Relaxed crystal structures

K2WO3S (C2/m), relaxed in r2SCAN:
{"group": "C2/m", "cell": {"a": 12.966, "b": 6.165, "c": 7.638, "beta": 109.44}, "sites": [["K", "4i", 0.0091, 0, 0.2977], ["K", "4i", 0.3282, 0, 0.7655], ["W", "4i", 0.3492, 0, 0.2888], ["O", "4i", 0.4493, 0, 0.1792], ["O", "8j", 0.1346, 0.2656, 0.5706], ["S", "4i", 0.1799, 0, 0.0799]]}

Ba2CdWO6 (Fm-3m), relaxed in r2SCAN:
{"group": "Fm-3m", "cell": {"a": 8.363}, "sites": [["W", "4a", 0, 0, 0], ["Cd", "4b", 0.5, 0.5, 0.5], ["Ba", "8c", 0.25, 0.25, 0.25], ["O", "24e", 0.2296, 0, 0]]}

Ba2PbWO6 (C2/m), relaxed in r2SCAN:
{"group": "I2/m", "cell": {"a": 6.207, "b": 6.044, "c": 8.614, "beta": 88.29}, "sites": [["W", "2a", 0, 0, 0], ["Pb", "2c", 0, 0, 0.5], ["Ba", "4i", 0.5086, 0, 0.2531], ["O", "4i", 0.0829, 0, 0.214], ["O", "8j", 0.2125, 0.2247, -0.048]]}

Ba2HgWO6 (Fm-3m), relaxed in r2SCAN:
{"group": "Fm-3m", "cell": {"a": 8.459}, "sites": [["W", "4a", 0, 0, 0], ["Hg", "4b", 0.5, 0.5, 0.5], ["Ba", "8c", 0.25, 0.25, 0.25], ["O", "24e", 0.2265, 0, 0]]}

Ba2HgWO6 (I4/m), relaxed in r2SCAN:
{"group": "I4/m", "cell": {"a": 5.917, "c": 8.604}, "sites": [["W", "2a", 0, 0, 0], ["Hg", "2b", 0, 0, 0.5], ["Ba", "4d", 0, 0.5, 0.25], ["O", "4e", 0, 0, 0.2235], ["O", "8h", 0.2705, 0.1797, 0]]}

Ba3Lu2W2O12 (P-4m2), relaxed in r2SCAN:
{"group": "P-4m2", "cell": {"a": 5.828, "c": 8.29}, "sites": [["Ba", "1b", 0.5, 0.5, 0], ["Ba", "1c", 0.5, 0.5, 0.5], ["Ba", "1d", 0, 0, 0.5], ["W", "2g", 0, 0.5, 0.247], ["Lu", "2g", 0, 0.5, 0.7567], ["O", "2g", 0, 0.5, 0.0216], ["O", "2g", 0, 0.5, 0.4883], ["O", "8l", 0.2385, 0.2719, 0.2584]]}

Ba3In2W2O12 (P-4m2), relaxed in r2SCAN:
{"group": "P-4m2", "cell": {"a": 5.768, "c": 8.204}, "sites": [["Ba", "1b", 0.5, 0.5, 0], ["Ba", "1c", 0.5, 0.5, 0.5], ["Ba", "1d", 0, 0, 0.5], ["W", "2g", 0, 0.5, 0.2448], ["In", "2g", 0, 0.5, 0.7563], ["O", "2g", 0, 0.5, 0.0178], ["O", "2g", 0, 0.5, 0.4883], ["O", "8l", 0.2402, 0.2696, 0.2563]]}

Ba3W2O9 (P-3m1), relaxed in r2SCAN:
{"group": "P-3m1", "cell": {"a": 5.77, "c": 7.296}, "sites": [["Ba", "1a", 0, 0, 0], ["Ba", "2d", "1/3", "2/3", 0.6562], ["W", "2d", "1/3", "2/3", 0.1727], ["O", "3e", 0.5, 0, 0], ["O", "6i", 0.1788, 0.3576, 0.3027]]}

Ba2CdWO6 (I4/m), relaxed in r2SCAN:
{"group": "I4/m", "cell": {"a": 5.897, "c": 8.401}, "sites": [["W", "2a", 0, 0, 0], ["Cd", "2b", 0, 0, 0.5], ["Ba", "4d", 0, 0.5, 0.25], ["O", "4e", 0, 0, 0.2289], ["O", "8h", 0.2555, 0.2023, 0]]}

Ba2CdWO6 (I4/m), relaxed in PBEsol:
{"group": "I4/m", "cell": {"a": 5.849, "c": 8.388}, "sites": [["W", "2a", 0, 0, 0], ["Cd", "2b", 0, 0, 0.5], ["Ba", "4d", 0, 0.5, 0.25], ["O", "4e", 0, 0, 0.2294], ["O", "8h", 0.2664, 0.1922, 0]]}
